Relaxed structures from a DFT study of Zr at the coincidence interface of Cu(111) with two sheets of graphene

They can include metastable forms and reference structures, such as a clean host or a free molecule. Learned potentials proposed many of the starting structures, and made any amorphous part.

A periodic cell (C52Cu84Zr), relaxed in r2SCAN+rVV10 with the first 38 atoms held:
137
Lattice="7.5521 4.3602 0 -7.5521 4.3602 0 0 0 22.0995" pbc="T T T"
C -0.976 0.972 15.995
C 1.734 1.643 15.992
C 3.09 1.979 15.993
C -0.589 2.314 15.988
C 0.766 2.649 15.987
C -2.912 2.985 15.992
C -1.557 3.321 15.987
C 3.477 3.32 15.992
C -5.236 3.655 15.992
C 4.833 3.656 15.995
C -3.881 3.991 15.993
C 1.154 3.991 15.98
C 2.509 4.326 15.987
C -6.204 4.662 15.993
C -1.17 4.662 15.98
C 0.186 4.997 15.978
C 5.22 4.997 15.995
C -3.493 5.333 15.992
C -2.138 5.668 15.987
C 2.897 5.668 15.988
C 4.252 6.003 15.995
C 0.573 6.339 15.98
C 1.929 6.674 15.987
C -1.75 7.01 15.988
C -0.395 7.345 15.987
C -0.008 8.686 15.992
Cu -1.072 1.363 19.25
Cu 5.219 3.543 19.25
Cu 3.962 5.725 19.25
Cu 1.446 1.365 19.251
Cu -4.851 3.544 19.251
Cu -2.331 3.541 19.253
Cu 0.188 3.544 19.256
Cu 2.705 3.545 19.253
Cu -3.59 5.722 19.251
Cu -1.074 5.722 19.256
Cu 1.443 5.726 19.256
Cu 0.183 7.905 19.253
Cu -2.325 2.092 1.191
Cu 0.191 2.085 1.188
Cu 2.707 2.091 1.192
Cu -6.101 4.27 1.191
Cu -3.585 4.274 1.192
Cu -1.065 4.273 1.18
Cu 1.448 4.273 1.18
Cu 3.967 4.274 1.192
Cu 6.483 4.271 1.192
Cu 0.191 6.449 1.18
Cu -2.333 6.455 1.189
Cu 2.714 6.456 1.188
Cu -1.067 1.356 3.23
Cu 1.45 1.354 3.23
Cu 0.192 3.537 3.205
Cu -4.834 3.55 3.232
Cu -2.316 3.551 3.21
Cu 2.701 3.551 3.21
Cu 5.217 3.55 3.232
Cu -3.593 5.731 3.232
Cu -1.074 5.729 3.206
Cu 1.457 5.728 3.205
Cu 3.977 5.731 3.231
Cu 0.191 7.892 3.209
Cu 0.19 0.584 5.245
Cu -1.064 2.805 5.241
Cu 1.445 2.804 5.24
Cu -2.338 5.009 5.244
Cu 0.19 4.997 5.202
Cu 2.719 5.008 5.241
Cu -1.084 7.177 5.245
Cu 1.464 7.177 5.244
Cu -3.544 2.842 5.25
Cu 3.926 2.84 5.254
Cu -4.846 4.997 5.304
Cu 5.226 4.998 5.303
Cu 0.195 1.99 7.197
Cu -1.066 4.279 7.217
Cu 1.454 4.276 7.215
Cu -2.4 6.496 7.22
Cu 0.194 6.452 7.22
Cu 2.793 6.497 7.213
Cu -2.288 2.108 7.347
Cu 2.679 2.106 7.349
Cu -6.092 4.234 7.35
Cu 6.483 4.236 7.348
Cu -3.555 4.294 7.348
Cu 3.943 4.294 7.347
Cu 0.189 3.374 9.09
Cu -1.184 5.809 9.135
Cu 1.587 5.811 9.122
Cu -1.055 1.317 9.373
Cu 1.446 1.321 9.377
Cu -4.791 3.564 9.376
Cu -2.251 3.59 9.416
Cu 2.641 3.587 9.416
Cu 5.183 3.562 9.37
Cu -3.61 5.759 9.374
Cu 4.005 5.76 9.371
Cu 0.199 7.833 9.418
Zr 0.221 4.931 10.987
C 0.422 1.234 12.816
C 1.778 1.571 12.8
C -1.903 1.907 12.826
C -4.222 2.583 12.818
C -2.872 2.913 12.82
C 2.17 2.908 12.842
C 3.523 3.25 12.819
C -5.192 3.588 12.802
C 6.229 3.924 12.827
C -2.492 4.257 12.846
C 3.91 4.593 12.825
C -4.806 4.928 12.769
C 5.263 4.928 12.801
C -3.454 5.264 12.802
C -3.068 6.607 12.818
C 1.007 7.619 12.845
C 0.034 8.62 12.819
C -0.55 2.234 12.859
C 2.95 5.601 12.859
C -1.715 6.949 12.861
C -0.163 3.572 12.986
C 1.206 3.912 12.979
C -1.141 4.589 12.986
C 1.598 5.268 12.985
C -0.75 5.945 12.987
C 0.62 6.283 12.985
Cu 0.186 0.635 21.261
Cu -3.589 2.818 21.262
Cu -1.073 2.815 21.263
Cu 1.446 2.815 21.263
Cu 3.961 2.817 21.262
Cu -4.849 4.997 21.263
Cu -2.333 4.997 21.263
Cu 0.186 4.996 21.258
Cu 2.705 4.997 21.263
Cu 5.221 4.997 21.262
Cu -1.075 7.178 21.263
Cu 1.445 7.178 21.263

A slab (C52Cu83Zr), relaxed in r2SCAN+rVV10 with the first 38 atoms held:
136
Lattice="7.5521 4.3602 0 -7.5521 4.3602 0 0 0 31.86" pbc="T T F"
C -0.976 0.972 9.832
C 1.734 1.643 9.83
C 3.09 1.979 9.83
C -0.589 2.314 9.825
C 0.766 2.649 9.824
C -2.912 2.985 9.829
C -1.557 3.321 9.824
C 3.477 3.32 9.829
C -5.236 3.655 9.83
C 4.833 3.656 9.832
C -3.881 3.991 9.83
C 1.154 3.991 9.818
C 2.509 4.326 9.824
C -6.204 4.662 9.83
C -1.17 4.662 9.818
C 0.186 4.997 9.815
C 5.22 4.997 9.832
C -3.493 5.333 9.83
C -2.138 5.668 9.824
C 2.897 5.668 9.825
C 4.252 6.003 9.832
C 0.573 6.339 9.818
C 1.929 6.674 9.824
C -1.75 7.01 9.825
C -0.395 7.345 9.824
C -0.008 8.686 9.829
Cu -1.072 1.363 13.087
Cu 1.446 1.365 13.088
Cu -4.851 3.544 13.088
Cu -2.331 3.541 13.09
Cu 0.188 3.544 13.093
Cu 2.705 3.545 13.09
Cu 5.219 3.543 13.087
Cu -3.59 5.722 13.088
Cu -1.074 5.722 13.093
Cu 1.443 5.726 13.093
Cu 3.962 5.725 13.087
Cu 0.183 7.905 13.09
C -0.008 0.052 6.465
C 0.379 1.393 6.465
C 1.734 1.729 6.465
C -1.945 2.064 6.465
C -0.589 2.4 6.465
C -4.269 2.735 6.465
C -2.913 3.071 6.465
C 2.122 3.07 6.465
C 3.477 3.406 6.465
C -5.237 3.741 6.465
C -0.202 3.741 6.463
C 1.154 4.077 6.463
C 6.188 4.077 6.465
C -2.526 4.412 6.465
C -1.17 4.748 6.463
C 3.865 4.747 6.465
C -4.849 5.083 6.465
C 5.22 5.083 6.466
C -3.494 5.418 6.465
C 1.541 5.418 6.464
C 2.896 5.754 6.465
C -0.783 6.089 6.464
C 0.573 6.425 6.464
C -3.107 6.76 6.465
C -1.751 7.095 6.465
C 0.96 7.766 6.465
Cu 0.187 0.637 15.125
Cu -3.591 2.818 15.125
Cu -1.075 2.815 15.127
Cu 1.444 2.816 15.127
Cu 3.963 2.818 15.125
Cu -4.848 4.999 15.126
Cu -2.333 4.998 15.127
Cu 0.184 4.996 15.129
Cu 2.703 4.997 15.127
Cu 5.221 4.997 15.124
Cu -1.072 7.178 15.127
Cu 1.445 7.178 15.127
Cu -2.328 2.093 17.178
Cu 0.189 2.092 17.176
Cu 2.708 2.097 17.176
Cu -6.1 4.274 17.175
Cu -3.585 4.273 17.177
Cu -1.07 4.273 17.177
Cu 1.451 4.274 17.178
Cu 3.968 4.275 17.179
Cu 6.484 4.275 17.176
Cu -2.325 6.456 17.175
Cu 0.193 6.452 17.177
Cu 2.709 6.453 17.18
Cu -1.068 1.368 19.236
Cu 1.452 1.369 19.229
Cu -4.841 3.548 19.236
Cu -2.326 3.547 19.236
Cu 0.193 3.549 19.229
Cu 5.228 3.55 19.235
Cu 2.712 3.55 19.237
Cu -3.582 5.729 19.228
Cu -1.066 5.729 19.23
Cu 1.454 5.729 19.238
Cu 3.969 5.728 19.242
Cu 0.194 7.909 19.227
Cu 0.189 0.643 21.284
Cu -3.584 2.819 21.301
Cu -1.067 2.821 21.294
Cu 1.454 2.825 21.285
Cu 3.97 2.824 21.295
Cu -4.84 4.999 21.285
Cu -2.325 4.998 21.284
Cu 0.197 5.003 21.285
Cu 2.713 5.003 21.302
Cu 5.225 5.003 21.301
Cu -1.067 7.185 21.285
Cu 1.453 7.182 21.295
Cu 0.205 2.105 23.334
Cu 2.716 2.083 23.333
Cu -6.11 4.28 23.332
Cu -3.58 4.27 23.338
Cu -1.051 4.281 23.334
Cu 1.46 4.28 23.342
Cu 6.484 4.28 23.338
Cu -2.325 6.445 23.332
Cu 0.186 6.466 23.333
Cu -2.33 2.092 23.383
Cu 3.972 4.287 23.383
Cu 2.722 6.452 23.383
Cu -0.99 1.361 25.387
Cu 1.454 1.371 25.395
Cu 0.191 3.547 25.404
Cu 2.673 3.489 25.387
Cu 5.275 3.489 25.385
Cu -4.869 3.619 25.386
Cu -2.293 3.618 25.388
Cu -3.58 5.736 25.405
Cu -1.062 5.729 25.395
Cu 1.382 5.726 25.387
Cu 0.201 7.908 25.405
Zr 3.972 5.73 25.834

A slab (C52Cu83Zr), relaxed in r2SCAN+rVV10 with the first 38 atoms held:
136
Lattice="7.5521 4.3602 0 -7.5521 4.3602 0 0 0 31.86" pbc="T T F"
C -0.976 0.972 9.832
C 1.734 1.643 9.83
C 3.09 1.979 9.83
C -0.589 2.314 9.825
C 0.766 2.649 9.824
C -2.912 2.985 9.829
C -1.557 3.321 9.824
C 3.477 3.32 9.829
C -5.236 3.655 9.83
C 4.833 3.656 9.832
C -3.881 3.991 9.83
C 1.154 3.991 9.818
C 2.509 4.326 9.824
C -6.204 4.662 9.83
C -1.17 4.662 9.818
C 0.186 4.997 9.815
C 5.22 4.997 9.832
C -3.493 5.333 9.83
C -2.138 5.668 9.824
C 2.897 5.668 9.825
C 4.252 6.003 9.832
C 0.573 6.339 9.818
C 1.929 6.674 9.824
C -1.75 7.01 9.825
C -0.395 7.345 9.824
C -0.008 8.686 9.829
Cu -1.072 1.363 13.087
Cu 1.446 1.365 13.088
Cu -4.851 3.544 13.088
Cu -2.331 3.541 13.09
Cu 0.188 3.544 13.093
Cu 2.705 3.545 13.09
Cu 5.219 3.543 13.087
Cu -3.59 5.722 13.088
Cu -1.074 5.722 13.093
Cu 1.443 5.726 13.093
Cu 3.962 5.725 13.087
Cu 0.183 7.905 13.09
C 0.34 1.276 6.467
C 1.696 1.612 6.467
C -1.983 1.947 6.467
C -0.628 2.283 6.467
C -4.307 2.618 6.467
C -2.952 2.953 6.467
C 2.083 2.953 6.466
C 3.439 3.289 6.467
C -5.275 3.624 6.467
C -0.241 3.624 6.466
C 1.115 3.96 6.465
C 6.15 3.959 6.467
C -2.564 4.295 6.467
C -1.209 4.63 6.466
C 3.826 4.63 6.467
C -4.888 4.966 6.467
C 5.181 4.966 6.468
C -3.533 5.301 6.467
C 1.502 5.301 6.465
C 2.858 5.637 6.466
C -0.822 5.972 6.466
C 0.534 6.307 6.465
C -3.145 6.643 6.467
C -1.79 6.978 6.467
C 0.921 7.649 6.466
C -0.047 8.655 6.467
Cu 0.185 0.637 15.127
Cu -3.594 2.815 15.127
Cu -1.076 2.815 15.127
Cu 1.443 2.818 15.128
Cu 3.961 2.817 15.127
Cu -4.851 4.994 15.125
Cu -2.335 4.995 15.128
Cu 0.185 4.997 15.129
Cu 2.701 4.997 15.129
Cu 5.217 4.998 15.124
Cu -1.074 7.175 15.128
Cu 1.442 7.177 15.13
Cu -2.332 2.091 17.179
Cu 0.186 2.091 17.178
Cu 2.704 2.087 17.172
Cu -6.107 4.272 17.18
Cu -3.591 4.27 17.18
Cu -1.068 4.274 17.173
Cu 1.445 4.272 17.181
Cu 3.962 4.271 17.178
Cu 6.476 4.274 17.171
Cu -2.332 6.451 17.178
Cu 0.187 6.452 17.181
Cu 2.703 6.452 17.179
Cu -1.076 1.368 19.238
Cu 1.448 1.361 19.239
Cu -4.847 3.543 19.24
Cu -2.322 3.55 19.224
Cu 0.191 3.548 19.237
Cu 2.706 3.536 19.225
Cu 5.219 3.549 19.238
Cu -3.589 5.719 19.238
Cu -1.067 5.728 19.237
Cu 1.448 5.727 19.239
Cu 3.961 5.727 19.24
Cu 0.179 7.911 19.225
Cu 0.173 0.639 21.289
Cu -3.573 2.828 21.292
Cu -1.063 2.826 21.289
Cu 1.446 2.804 21.288
Cu 3.957 2.806 21.288
Cu -4.849 4.986 21.308
Cu -2.32 5.002 21.289
Cu 0.194 5.003 21.307
Cu 2.701 4.979 21.291
Cu 5.21 5.004 21.308
Cu -1.084 7.187 21.289
Cu 1.427 7.186 21.292
Cu 0.187 2.093 23.347
Cu -2.329 6.452 23.347
Cu -2.25 2.079 23.365
Cu 2.704 2.108 23.363
Cu 1.391 4.212 23.361
Cu 4.017 4.211 23.363
Cu -6.133 4.349 23.366
Cu -3.561 4.348 23.366
Cu -1.085 4.265 23.361
Cu 6.494 4.265 23.363
Cu 0.108 6.436 23.363
Zr 2.705 6.452 23.631
Cu -1.048 1.348 25.418
Cu 1.45 1.396 25.418
Cu -2.368 3.525 25.404
Cu 0.157 3.536 25.417
Cu 5.248 3.537 25.418
Cu 2.703 3.594 25.4
Cu -1.097 5.707 25.417
Cu -3.594 5.758 25.418
Cu 0.226 7.883 25.402
Cu -4.847 3.609 25.741
Cu 1.389 5.695 25.739
Cu 4.017 5.698 25.744

A slab (C52Cu84Zr), relaxed in r2SCAN+rVV10 with the first 38 atoms held:
137
Lattice="7.5521 4.3602 0 -7.5521 4.3602 0 0 0 31.86" pbc="T T F"
C -0.976 0.972 9.832
C 1.734 1.643 9.83
C 3.09 1.979 9.83
C -0.589 2.314 9.825
C 0.766 2.649 9.824
C -2.912 2.985 9.829
C -1.557 3.321 9.824
C 3.477 3.32 9.829
C -5.236 3.655 9.83
C 4.833 3.656 9.832
C -3.881 3.991 9.83
C 1.154 3.991 9.818
C 2.509 4.326 9.824
C -6.204 4.662 9.83
C -1.17 4.662 9.818
C 0.186 4.997 9.815
C 5.22 4.997 9.832
C -3.493 5.333 9.83
C -2.138 5.668 9.824
C 2.897 5.668 9.825
C 4.252 6.003 9.832
C 0.573 6.339 9.818
C 1.929 6.674 9.824
C -1.75 7.01 9.825
C -0.395 7.345 9.824
C -0.008 8.686 9.829
Cu -1.072 1.363 13.087
Cu 1.446 1.365 13.088
Cu -4.851 3.544 13.088
Cu -2.331 3.541 13.09
Cu 0.188 3.544 13.093
Cu 2.705 3.545 13.09
Cu 5.219 3.543 13.087
Cu -3.59 5.722 13.088
Cu -1.074 5.722 13.093
Cu 1.443 5.726 13.093
Cu 3.962 5.725 13.087
Cu 0.183 7.905 13.09
Zr -3.769 3.955 4.623
C 1.268 3.954 6.44
C 6.303 3.955 6.437
C 5.338 4.959 6.448
C -1.637 6.976 6.449
C 0.49 1.274 6.455
C 1.843 1.615 6.464
C -1.824 1.934 6.461
C -0.471 2.275 6.454
C 2.234 2.95 6.451
C 3.592 3.288 6.451
C -0.085 3.621 6.452
C -1.046 4.626 6.464
C 3.979 4.621 6.451
C 1.656 5.293 6.451
C 3.006 5.622 6.462
C -0.664 5.969 6.453
C 0.683 6.3 6.454
C -2.987 6.647 6.46
C 1.065 7.643 6.465
C 0.104 8.648 6.451
C -4.157 2.604 6.558
C -2.791 2.942 6.556
C -5.132 3.617 6.564
C -2.401 4.292 6.563
C -4.742 4.967 6.56
C -3.376 5.305 6.556
Cu 0.185 0.638 15.126
Cu -3.592 2.817 15.126
Cu -1.074 2.816 15.127
Cu 1.445 2.817 15.127
Cu 3.962 2.816 15.126
Cu -4.85 4.997 15.126
Cu -2.333 4.996 15.127
Cu 0.185 4.997 15.129
Cu 2.703 4.997 15.127
Cu 5.22 4.997 15.124
Cu -1.074 7.177 15.127
Cu 1.443 7.178 15.127
Cu -2.328 2.093 17.176
Cu 0.19 2.093 17.177
Cu 2.708 2.093 17.177
Cu -6.104 4.274 17.177
Cu -3.586 4.273 17.177
Cu -1.069 4.273 17.178
Cu 1.449 4.273 17.178
Cu 3.966 4.273 17.176
Cu 6.483 4.274 17.176
Cu -2.327 6.453 17.177
Cu 0.19 6.454 17.178
Cu 2.707 6.453 17.177
Cu -1.069 1.366 19.234
Cu 1.448 1.366 19.234
Cu -4.846 3.546 19.234
Cu -2.328 3.546 19.234
Cu 0.189 3.546 19.234
Cu 2.707 3.546 19.234
Cu 5.224 3.546 19.234
Cu -3.587 5.726 19.234
Cu -1.069 5.726 19.234
Cu 1.448 5.726 19.234
Cu 3.965 5.726 19.234
Cu 0.189 7.907 19.234
Cu 0.189 0.639 21.291
Cu -3.587 2.819 21.291
Cu -1.069 2.819 21.291
Cu 1.448 2.82 21.291
Cu 3.966 2.819 21.291
Cu -4.845 5 21.291
Cu -2.328 4.999 21.291
Cu 0.189 4.999 21.291
Cu 2.707 5 21.291
Cu 5.224 5 21.291
Cu -1.069 7.18 21.291
Cu 1.448 7.18 21.291
Cu -2.323 2.096 23.343
Cu 0.194 2.096 23.343
Cu 2.712 2.096 23.343
Cu -6.099 4.276 23.343
Cu -3.582 4.276 23.343
Cu -1.064 4.276 23.343
Cu 1.453 4.276 23.343
Cu 3.97 4.276 23.343
Cu 6.488 4.276 23.343
Cu -2.323 6.456 23.343
Cu 0.194 6.456 23.343
Cu 2.712 6.456 23.343
Cu -1.065 1.368 25.381
Cu 1.452 1.368 25.381
Cu -4.841 3.548 25.381
Cu -2.324 3.548 25.381
Cu 0.193 3.548 25.381
Cu 2.711 3.548 25.381
Cu 5.228 3.548 25.381
Cu -3.583 5.729 25.381
Cu -1.065 5.729 25.381
Cu 1.452 5.729 25.381
Cu 3.969 5.729 25.381
Cu 0.193 7.909 25.381

A slab (C52Cu84Zr, net moment 3.3 μB), relaxed in r2SCAN+rVV10 with the first 38 atoms held:
137
Lattice="7.5521 4.3602 0 -7.5521 4.3602 0 0 0 31.86" pbc="T T F"
C -0.976 0.972 9.832
C 1.734 1.643 9.83
C 3.09 1.979 9.83
C -0.589 2.314 9.825
C 0.766 2.649 9.824
C -2.912 2.985 9.829
C -1.557 3.321 9.824
C 3.477 3.32 9.829
C -5.236 3.655 9.83
C 4.833 3.656 9.832
C -3.881 3.991 9.83
C 1.154 3.991 9.818
C 2.509 4.326 9.824
C -6.204 4.662 9.83
C -1.17 4.662 9.818
C 0.186 4.997 9.815
C 5.22 4.997 9.832
C -3.493 5.333 9.83
C -2.138 5.668 9.824
C 2.897 5.668 9.825
C 4.252 6.003 9.832
C 0.573 6.339 9.818
C 1.929 6.674 9.824
C -1.75 7.01 9.825
C -0.395 7.345 9.824
C -0.008 8.686 9.829
Cu -1.072 1.363 13.087
Cu 1.446 1.365 13.088
Cu -4.851 3.544 13.088
Cu -2.331 3.541 13.09
Cu 0.188 3.544 13.093
Cu 2.705 3.545 13.09
Cu 5.219 3.543 13.087
Cu -3.59 5.722 13.088
Cu -1.074 5.722 13.093
Cu 1.443 5.726 13.093
Cu 3.962 5.725 13.087
Cu 0.183 7.905 13.09
Zr -3.804 3.99 4.461
C 0.456 1.308 6.485
C 1.805 1.651 6.484
C -1.859 1.969 6.484
C -0.51 2.311 6.484
C -4.193 2.64 6.502
C -2.829 2.977 6.501
C 2.198 2.986 6.484
C 3.556 3.321 6.486
C -5.168 3.652 6.501
C -0.121 3.655 6.483
C 1.231 3.99 6.482
C 6.266 3.99 6.483
C -7.485 4.324 6.484
C -2.439 4.327 6.501
C -1.081 4.663 6.483
C 3.942 4.658 6.486
C -4.777 5.003 6.502
C 5.3 4.994 6.485
C -3.413 5.34 6.501
C 1.618 5.329 6.484
C 2.97 5.656 6.485
C -0.703 6.003 6.484
C 0.648 6.337 6.484
C -3.025 6.684 6.485
C -1.673 7.011 6.484
C 1.026 7.677 6.484
Cu 0.185 0.637 15.126
Cu -3.592 2.816 15.126
Cu -1.074 2.816 15.127
Cu 1.445 2.817 15.128
Cu 3.961 2.816 15.126
Cu -4.85 4.997 15.126
Cu -2.333 4.996 15.127
Cu 0.185 4.997 15.13
Cu 2.703 4.997 15.127
Cu 5.22 4.997 15.124
Cu -1.074 7.177 15.127
Cu 1.443 7.178 15.128
Cu -2.328 2.093 17.177
Cu 0.19 2.093 17.177
Cu 2.708 2.093 17.177
Cu -6.104 4.274 17.177
Cu -3.587 4.273 17.177
Cu -1.069 4.273 17.178
Cu 1.449 4.273 17.178
Cu 3.966 4.273 17.177
Cu 6.483 4.273 17.177
Cu -2.328 6.453 17.177
Cu 0.189 6.453 17.178
Cu 2.707 6.453 17.177
Cu -1.07 1.366 19.234
Cu 1.448 1.366 19.234
Cu -4.846 3.546 19.234
Cu -2.329 3.546 19.234
Cu 0.189 3.546 19.234
Cu 2.706 3.546 19.234
Cu 5.224 3.546 19.234
Cu -3.587 5.726 19.234
Cu -1.07 5.726 19.235
Cu 1.447 5.726 19.234
Cu 3.965 5.726 19.234
Cu 0.189 7.906 19.234
Cu 0.189 0.639 21.291
Cu -3.587 2.819 21.291
Cu -1.07 2.819 21.291
Cu 1.448 2.819 21.291
Cu 3.965 2.819 21.291
Cu -4.846 4.999 21.291
Cu -2.329 4.999 21.291
Cu 0.189 4.999 21.291
Cu 2.706 4.999 21.291
Cu 5.223 4.999 21.291
Cu -1.07 7.179 21.291
Cu 1.447 7.179 21.291
Cu -2.324 2.095 23.343
Cu 0.193 2.095 23.343
Cu 2.711 2.095 23.343
Cu -6.1 4.275 23.343
Cu -3.583 4.275 23.343
Cu -1.065 4.275 23.343
Cu 1.452 4.275 23.343
Cu 3.97 4.275 23.343
Cu 6.487 4.275 23.343
Cu -2.324 6.455 23.343
Cu 0.193 6.455 23.343
Cu 2.711 6.455 23.343
Cu -1.066 1.368 25.381
Cu 1.451 1.368 25.381
Cu -4.842 3.548 25.381
Cu -2.325 3.548 25.381
Cu 0.193 3.548 25.381
Cu 2.71 3.548 25.381
Cu 5.227 3.548 25.381
Cu -3.584 5.728 25.381
Cu -1.066 5.728 25.381
Cu 1.451 5.728 25.381
Cu 3.969 5.728 25.381
Cu 0.192 7.908 25.381
